Relaxed structures: amorphous Hf49Sc22Y18Zr11 oxide

A learned potential made each cell by melting and quenching, and DFT then relaxed it at 0 K.

A cell of the glass, with its volume free (Hf17O63Sc8Y6Zr4), relaxed in r2SCAN+rVV10:
98
Lattice="10.5986 0 0 0 10.5986 0 0 0 10.5986" pbc="T T T"
O 8.436 2.812 0.098
O 2.084 9.018 0.239
O 7.735 5.582 0.43
O 7.502 8.441 0.432
O 3.083 0.812 0.459
O 10.396 5.823 0.519
Sc 1.293 7.139 0.751
Sc 7.279 1.186 0.862
O 5.864 2.892 0.879
Sc 6.124 6.873 0.94
Hf 1.594 2.156 0.973
Sc 9.454 4.264 1.106
Hf 3.589 4.892 1.081
Sc 0.372 9.911 1.055
O 9.905 8.229 1.208
Y 4.274 9.672 1.308
O 9.086 0.202 1.586
O 5.25 5.267 2.123
O 2.24 5.909 2.149
O 6.406 10.104 2.186
O 2.737 3.28 2.342
O 4.713 7.766 2.306
Hf 8.23 9.08 2.323
O 1.013 0.665 2.378
O 0.077 3.115 2.377
O 7.567 2.113 2.804
Hf 6.595 3.95 2.827
O 7.303 7.225 2.753
O 1.839 8.385 2.824
O 8.494 4.763 2.943
O 3.826 0.688 3.308
Y 9.585 1.373 3.489
O 9.427 8.328 3.881
Y 6.044 0.667 3.995
O 5.369 2.916 3.981
Zr 2.15 6.799 4.044
Zr 5.648 7.4 4.039
Hf 3.431 2.537 4.06
Hf 0.785 3.955 4.062
Zr 8.771 6.44 4.145
Y 2.006 10.135 4.07
O 0.281 5.92 4.218
O 8.064 10.414 4.156
O 2.673 4.644 4.59
O 6.138 5.392 4.581
O 1.571 2.049 4.783
O 5.022 9.216 4.838
O 0.041 10.504 4.99
O 9.966 3.282 5.242
O 3.991 6.785 5.183
O 7.368 7.734 5.338
O 1.946 8.225 5.629
Hf 8.851 9.456 5.755
O 8.564 5.464 5.894
Hf 4.622 4.902 5.983
O 2.993 0.182 6.072
O 6.08 1.29 6.098
O 3.88 3.014 6.106
Zr 3.906 8.79 6.48
Hf 0.743 1.036 6.569
O 9.625 7.865 6.677
O 9.291 0.772 6.783
Hf 9.653 4.317 7.095
Hf 7.375 6.659 7.125
Hf 4.322 1.365 7.179
O 7.334 9.768 7.221
O 6.15 5.042 7.373
O 0.672 5.535 7.442
O 5.354 7.569 7.438
Hf 7.459 1.211 7.538
Hf 0.802 7.639 7.512
O 3.502 5.297 7.632
O 0.39 2.714 7.725
O 0.938 10.029 7.731
O 8.399 2.959 8.027
O 4.673 10.094 8.049
O 2.763 8.123 8.192
O 2.829 1.67 8.496
O 5.702 2.236 8.549
O 8.653 5.505 8.507
Y 1.975 4.024 8.665
O 7.624 7.728 8.783
Hf 4.126 6.742 8.938
Hf 6.469 9.369 9.162
Sc 2.25 10.272 9.241
O 0.126 7.717 9.34
O 7.898 0.481 9.43
Sc 9.757 1.945 9.427
Y 6.928 4.153 9.429
O 0.589 0.697 10.219
Sc 4.558 1.929 10.24
O 5.138 5.482 10.188
O 2.593 6.01 10.17
Hf 8.986 7.083 10.21
O 5.019 8.179 10.188
O 0.422 3.293 10.339
O 5.625 0.213 10.513
O 3.082 3.365 10.477

A cell of the glass, with its volume free (Hf18O65Sc8Y6Zr4), relaxed in r2SCAN+rVV10:
101
Lattice="10.8499 0 0 0 10.8499 0 0 0 10.8499" pbc="T T T"
O 2.625 6.256 0.009
O 5.751 7.709 0.309
O 0.146 1.599 0.414
O 3.436 8.747 0.374
O 7.961 6.404 0.547
O 4.648 2.754 0.601
O 2.908 0.57 0.838
Hf 6.418 1.645 0.819
O 4.924 5.281 0.833
O 5.652 10.587 0.796
O 10.162 4.781 0.971
O 2.272 3.456 1.134
Hf 3.959 7.035 1.458
Zr 7.947 8.284 1.464
Sc 9.987 0.217 1.68
O 8.028 0.891 1.735
O 7.237 3.403 1.843
Hf 0.305 6.467 1.821
Sc 0.449 3.164 1.989
Hf 2.487 9.697 1.971
Sc 8.436 5.05 2.103
O 1.874 7.698 2.085
Hf 3.402 1.979 2.21
O 9.312 9.35 2.443
Sc 5.458 4.213 2.695
O 9.411 6.87 2.694
O 5.455 1.679 2.831
O 0.831 10.398 2.81
O 4.273 8.541 2.862
O 9.983 1.87 2.98
O 1.062 5.025 2.995
O 6.738 5.691 3.238
O 4.079 5.94 3.244
O 6.883 8.452 3.183
O 3.357 0.138 3.34
O 1.686 2.133 3.267
Y 5.598 10.33 3.274
Zr 8.06 2.032 3.484
O 3.875 3.422 3.873
O 8.976 4.108 3.935
O 7.594 0.124 4.211
Sc 5.461 7.232 4.175
Sc 2.527 4.944 4.328
O 6.475 3.296 4.536
Y 9.096 8.608 4.523
Hf 1.529 0.427 4.554
Hf 7.478 5.015 5.145
Hf 4.831 2.279 5.395
O 7.815 7.004 5.414
O 10.55 10.208 5.448
O 5.389 0.267 5.478
Sc 10.093 3.33 5.592
O 2.24 9.619 5.631
O 0.552 1.734 5.708
O 8.757 1.74 5.692
O 1.054 4.287 5.81
O 10.819 7.223 5.788
O 5.264 8.42 5.847
O 3.092 1.311 5.93
O 5.719 5.751 5.982
O 2.875 6.126 6.028
Hf 7.31 0.393 6.204
O 7.979 9.323 6.5
O 8.585 4.336 6.592
Sc 0.702 8.827 6.627
O 4.097 3.51 6.836
Y 3.914 9.999 6.881
O 6.301 2.071 7.019
Hf 6.726 7.689 7.003
Hf 10.335 0.645 7.137
Hf 0.957 5.919 7.077
Y 1.896 2.703 7.304
Hf 4.209 5.461 7.402
O 10.367 2.597 7.772
O 8.444 0.589 8.037
O 1.236 7.596 8.143
O 10.307 9.627 8.091
O 1.286 0.615 8.158
Y 8.274 2.95 8.277
O 2.44 4.982 8.415
O 10.506 5.221 8.407
O 5.549 6.731 8.418
O 6.383 9.316 8.456
O 8.332 7.392 8.648
O 3.456 8.674 8.741
Y 4.981 2.246 8.801
Hf 8.469 9.473 8.81
O 4.307 0.24 8.895
O 4.914 4.466 9.228
O 2.71 2.538 9.433
O 7.831 4.742 9.521
O 6.877 2.029 9.814
Hf 9.431 6.045 9.758
Hf 1.852 8.052 9.975
Zr 4.963 9.491 9.992
Zr 6.242 5.892 10.15
Hf 1.603 0.867 10.167
Hf 3.221 4.302 10.448
O 10.84 7.185 10.74
O 8.434 9.509 10.766
O 1.148 9.792 10.759

A cell of the glass, with its volume free (Hf17O63Sc7Y7Zr4), relaxed in r2SCAN+rVV10:
98
Lattice="10.7312 0 0 0 10.7312 0 0 0 10.7312" pbc="T T T"
Hf 1.894 2.681 0.187
Sc 8.073 2.884 0.247
Hf 0.962 8.101 0.383
O 2.589 0.824 0.771
O 6.357 4.07 0.785
O 3.616 3.62 0.94
Y 3.575 5.838 0.939
O 0.815 4.297 0.969
Hf 8.791 10.707 0.967
O 9.029 4.611 1.09
Hf 7.315 5.891 1.083
O 0.4 1.785 1.349
O 5.461 6.808 1.36
O 1.788 9.353 1.749
Sc 4.316 0.6 1.864
O 8.466 1.792 1.935
O 7.823 7.64 1.881
O 10.432 7.586 2.021
O 2.141 6.826 2.154
O 5.811 1.782 2.311
Sc 10.237 3.216 2.383
O 4.497 9.504 2.514
O 10.023 10.162 2.501
Hf 1.224 0.364 2.592
O 7.477 10.045 2.619
Hf 5.554 3.702 2.789
Hf 5.983 8.255 2.756
O 6.912 5.259 3.08
O 2.896 1.424 3.181
Hf 0.571 6.136 3.186
Hf 9.044 8.504 3.259
O 0.896 4.2 3.594
Y 2.809 8.485 3.652
Hf 7.262 1.075 3.807
O 9.064 3.615 3.916
O 4.67 7.261 3.921
O 4.062 4.11 4.019
O 9.362 6.509 4.102
O 0.258 1.71 4.215
Sc 2.447 2.967 4.36
O 6.552 3.044 4.397
O 1.445 10.077 4.407
O 7.076 8.272 4.604
O 1.293 7.126 4.712
O 5.761 0.27 4.789
Hf 7.974 5.024 4.845
O 8.538 0.381 5.197
O 9.73 8.826 5.158
Sc 10.612 10.692 5.475
Hf 10.189 3.117 5.573
Sc 5.319 7.569 5.74
O 3.853 9.115 5.739
O 3.599 2.081 5.93
O 1.371 3.463 6.125
O 9.899 5.123 6.055
O 6.317 5.689 6.066
O 8.185 3.432 6.234
Y 5.334 3.534 6.218
Zr 10.458 7.013 6.157
Zr 4.497 0.291 6.342
Sc 7.991 9.186 6.313
O 10.259 1.63 7.121
O 8.99 7.644 7.32
O 0.284 9.669 7.285
O 5.95 1.369 7.392
O 4.083 6.866 7.395
Y 2.387 8.785 7.374
O 2.571 0.378 7.477
O 1.299 6.796 7.479
O 6.514 8.126 7.485
Zr 2.166 2.44 7.645
O 3.601 4.033 7.634
Y 8.049 2.302 7.954
O 8.24 10.399 8.096
O 6.344 4.175 8.178
Hf 5.981 6.174 8.236
O 4.585 9.993 8.285
Hf 2.719 5.681 8.421
Hf 10.36 0.178 8.766
O 1.41 4.024 9.129
Hf 6.27 10.721 9.2
O 9.057 3.781 9.348
O 1.145 1.334 9.368
O 3.399 2.143 9.38
Y 8.522 8.181 9.352
Hf 3.116 0.099 9.627
O 4.493 5.617 9.609
O 2.016 9.154 9.59
O 6.702 1.891 9.827
Y 5.067 3.4 9.782
O 7.231 6.46 9.819
O 9.141 1.242 10.093
Zr 10.445 4.957 10.126
O 2.036 6.512 10.215
O 10.134 6.906 10.154
O 10.163 9.56 10.406
O 7.391 9.712 10.558
O 4.875 0.099 10.662

A cell of the glass, with its volume free (Hf17O63Sc8Y6Zr4), relaxed in r2SCAN+rVV10:
98
Lattice="10.6859 0 0 0 10.6859 0 0 0 10.6859" pbc="T T T"
O 5.712 0.536 0.052
O 0.972 2.707 0.148
Hf 9.949 1.581 0.308
Sc 5.185 2.487 0.322
O 10.262 8.738 0.329
O 5.525 8.59 0.468
Zr 7.977 4.235 0.616
Y 1.226 7.253 0.786
O 9.486 5.613 1.045
O 3.437 3.105 1.243
Sc 6.829 9.988 1.191
Hf 2.225 1.441 1.333
O 6.82 5.937 1.257
Zr 4.807 6.803 1.265
O 8.555 0.449 1.377
O 1.603 5.068 1.477
O 0.491 0.357 1.597
O 6.704 2.893 1.709
O 9.288 3.02 1.694
O 3.11 7.957 1.841
O 8.134 8.409 1.957
Hf 9.802 9.577 2.2
O 3.42 0.156 2.381
Sc 10.516 4.473 2.526
O 4.197 5.514 2.643
O 1.408 2.557 2.941
O 0.521 8.297 2.873
O 6.433 0.346 3.014
Hf 7.912 1.839 3.011
O 5.681 7.558 3.05
Hf 2.845 4.155 3.105
Hf 7.526 6.853 3.314
Hf 2.474 9.037 3.41
O 9.215 5.602 3.69
O 4.154 2.65 3.845
O 9.317 0.169 3.856
Hf 4.705 0.721 3.924
O 9.493 2.815 4.065
O 1.193 4.932 4.156
Hf 0.353 1.576 4.447
Sc 4.389 6.748 4.417
O 4.308 9.386 4.367
O 1.684 10.635 4.531
O 6.889 2.593 4.634
O 2.445 7.461 4.561
O 6.604 5.518 4.689
O 8.176 8.015 4.796
Y 0.095 6.856 4.881
O 3.639 4.921 4.994
Sc 5.27 3.702 5.321
Y 8.406 4.202 5.309
O 10.529 8.835 5.746
Sc 8.837 9.825 5.71
O 1.091 2.829 5.843
O 4.733 0.688 5.964
O 10.419 0.728 6.225
O 5.074 7.304 6.213
Hf 4.821 9.316 6.348
Hf 2.187 4.44 6.357
O 9.132 5.896 6.478
Hf 1.302 10.033 6.544
O 3.84 3.103 6.679
O 0.992 6.075 6.798
Y 7.172 6.985 6.801
O 2.935 8.938 6.8
O 6.8 9.242 6.794
O 6.395 4.45 7.187
O 9.239 3.301 7.304
O 2.101 0.961 7.588
Sc 0.278 2.065 7.691
O 8.713 10.372 7.705
O 3.368 5.455 7.8
Zr 3.995 1.578 7.91
O 6.242 1.691 8.139
Hf 10.138 5.502 8.202
Y 2.325 7.354 8.167
O 0.796 8.98 8.19
O 1.09 3.865 8.316
Hf 7.553 3.191 8.396
O 4.75 10.079 8.4
Sc 6.895 10.458 8.511
O 9.291 7.393 8.654
Hf 5.068 5.133 8.779
O 6.255 6.719 8.926
Hf 9.817 9.418 9.1
O 10.488 0.704 9.314
O 3.891 3.169 9.315
O 8.519 4.949 9.35
O 1.035 6.037 9.613
O 8.42 2.428 10.031
O 6.262 3.903 9.962
O 2.774 8.346 10.036
O 7.82 9.435 9.997
Zr 2.196 4.266 10.178
O 3.097 0.803 10.314
Hf 4.096 9.776 10.274
O 3.906 5.631 10.453
Y 8.003 7.233 10.462

A cell of the glass, with its volume free (Hf17O63Sc8Y6Zr4), relaxed in r2SCAN+rVV10:
98
Lattice="10.8632 0 0 0 10.8632 0 0 0 10.8632" pbc="T T T"
Y 3.13 4.24 0.248
O 6.033 1.125 0.437
O 10.397 5.473 0.413
O 8.828 2.246 0.529
O 4.845 5.736 0.62
O 4.194 8.878 0.605
O 1.984 5.959 0.799
O 1.142 3.335 0.902
O 7.15 7.717 0.892
O 7.065 4.313 1.084
Hf 2.379 9.621 1.066
O 0.526 0.035 1.229
Sc 9.308 6.947 1.423
O 3.817 2.677 1.656
O 9.396 8.985 1.709
Hf 5.103 1.226 2.209
Y 1.802 1.709 2.175
Hf 0.787 4.912 2.223
O 3.381 0.115 2.32
Hf 8.233 2.997 2.325
Y 6.035 5.915 2.542
O 1.34 8.911 2.632
Hf 7.406 8.897 2.639
O 9.709 4.257 2.701
O 6.003 10.372 2.973
O 10.602 6.561 3.082
O 8.09 6.941 3.124
Sc 10.454 10.135 3.079
O 2.27 5.89 3.337
O 6.296 2.287 3.434
O 9.005 1.53 3.501
O 5.771 7.915 3.486
O 1.558 3.441 3.621
O 7.408 4.498 3.634
O 0.871 0.748 3.964
Hf 1.298 7.515 4.041
O 8.551 9.831 3.99
O 4.793 4.932 4.099
Hf 9.017 5.557 4.41
Hf 4.926 9.355 4.587
O 3.029 8.624 4.686
Sc 2.939 4.801 4.907
O 0.26 9.129 4.91
Hf 6.087 3.688 4.998
Sc 0.476 2.544 5.148
O 3.861 0.289 5.184
Zr 8.16 0.644 5.17
O 10.358 4.351 5.247
Hf 1.924 10.393 5.286
O 6.307 10.468 5.749
O 1.755 6.547 5.81
O 9.8 6.715 5.905
O 4.379 3.041 6.06
O 7.551 4.707 6.076
O 6.848 2.109 6.216
O 9.5 2.14 6.157
O 5.048 8.175 6.324
O 1.642 3.812 6.398
O 1.242 0.97 6.509
O 9.164 10.523 6.54
Hf 4.966 1.128 6.8
Zr 0.244 5.383 6.906
O 3.712 5.498 6.879
Zr 3.192 7.583 7.006
Y 10.219 8.626 7.013
O 1.896 9.272 7.033
Hf 8.3 3.335 7.354
Sc 6.305 9.337 7.441
Sc 10.362 0.908 7.658
Zr 3.154 3.786 7.848
O 8.051 8.398 7.838
O 4.233 10.275 7.796
O 0.509 6.999 8.137
O 3.661 1.79 8.237
O 9.79 4.442 8.165
Sc 2.086 0.235 8.436
O 6.414 0.581 8.446
O 0.018 10.142 8.745
O 9.119 1.905 8.777
O 0.918 1.858 8.929
O 7.111 3.257 9.026
O 3.344 7.307 9.026
O 1.674 4.693 9.171
O 4.478 4.095 9.431
O 5.889 8.897 9.431
O 6.602 6.431 9.503
Hf 7.823 8.184 9.786
Y 4.762 10.745 9.879
Hf 7.683 1.234 9.985
Y 10.604 3.264 10.007
Hf 0.821 6.618 10.1
Hf 6.268 4.623 10.171
O 2.672 0.025 10.345
Hf 4.795 7.406 10.319
O 9.69 7.665 10.274
O 8.334 10.192 10.258
Sc 10.394 9.742 10.682
O 1.192 8.477 10.758

A cell of the glass, with its volume free (Hf18O65Sc7Y7Zr4), relaxed in r2SCAN+rVV10:
101
Lattice="10.7735 0 0 0 10.7735 0 0 0 10.7735" pbc="T T T"
O 9.996 0.621 0.225
O 5.979 4.28 0.208
O 7.007 1.525 0.348
O 4.616 6.811 0.264
O 9.999 7.556 0.259
O 1.508 9.127 0.303
Hf 7.996 7.746 0.41
O 1.93 0.996 0.655
O 0.813 3.428 0.827
Hf 7.685 3.387 0.801
O 1.638 6.791 0.974
Hf 3.398 2.346 1.118
Hf 8.217 0.199 1.241
Hf 3.308 8.125 1.273
O 6.39 9.815 1.284
Hf 0.175 5.339 1.375
O 9.017 4.884 1.476
Hf 5.333 5.569 1.72
Hf 0.28 1.61 1.765
Hf 0.186 8.655 1.796
O 8.982 2.136 1.946
O 8.903 9.095 1.888
O 7.066 6.816 2.068
O 4.993 1.685 2.204
O 3.785 9.851 2.264
O 3.988 4.084 2.542
O 0.441 10.493 2.536
O 6.752 4.119 2.743
O 4.271 7.013 2.746
O 2.129 2.06 2.931
O 10.268 6.935 2.891
Hf 5.485 10.618 2.982
O 1.05 4.932 3.138
O 1.825 8.347 3.068
O 7.534 0.318 3.215
Sc 8.293 5.423 3.326
Y 2.318 10.594 3.743
Y 7.867 8.63 3.821
Sc 8.464 2.145 3.914
Sc 5.299 2.874 3.916
Zr 2.442 3.825 4.021
O 10.212 1.326 4.161
Hf 1.133 6.757 4.191
O 9.192 3.967 4.375
O 5.831 9.057 4.362
O 4.506 0.835 4.622
Sc 4.43 7.541 4.677
O 2.836 5.887 4.792
O 8.198 6.715 4.854
O 6.848 2.531 5.06
O 3.466 9.301 5.173
O 3.972 3.51 5.34
O 9.284 9.213 5.327
O 5.469 5.989 5.461
O 1.316 3.095 5.582
O 0.12 5.732 5.614
O 0.761 8.108 5.709
O 1.365 0.085 5.847
Hf 10.148 0.178 5.816
Hf 10.292 3.851 6.084
Sc 5.085 10.401 6.306
O 7.111 10.723 6.276
Zr 9.644 7.254 6.354
O 9.293 2.008 6.598
Sc 3.794 5.352 6.564
Hf 2.211 9.056 6.739
Y 2.808 1.861 6.89
Sc 6.863 5.814 6.856
O 3.518 7.461 6.88
Zr 7.067 2.008 7.028
O 8.877 5.234 6.975
O 7.774 7.69 7.272
O 5.109 1.726 7.441
O 3.376 10.547 7.633
O 9.783 10.359 7.747
O 3.077 3.84 7.888
O 6.966 3.845 7.856
Hf 7.831 9.64 7.884
O 0.059 3.762 8.131
O 5.178 5.658 8.083
O 5.752 9.36 8.137
O 10.272 7.053 8.28
O 1.588 9.013 8.647
O 7.608 0.864 8.669
O 1.445 1.424 8.721
Y 4.474 7.562 8.899
Y 9.92 1.563 8.959
Zr 9.192 5.14 8.983
Y 5.051 3.601 9.063
O 2.355 6.193 9.069
Hf 1.737 4.253 9.379
Hf 0.879 7.435 9.72
Hf 2.42 10.681 9.762
O 8.821 3.37 9.929
O 7.802 6.29 9.856
O 7.816 9.35 9.998
Y 5.767 10.707 10.012
O 0.155 5.394 10.095
O 4.091 1.327 10.185
O 3.945 9.277 10.32
O 3.298 3.849 10.566
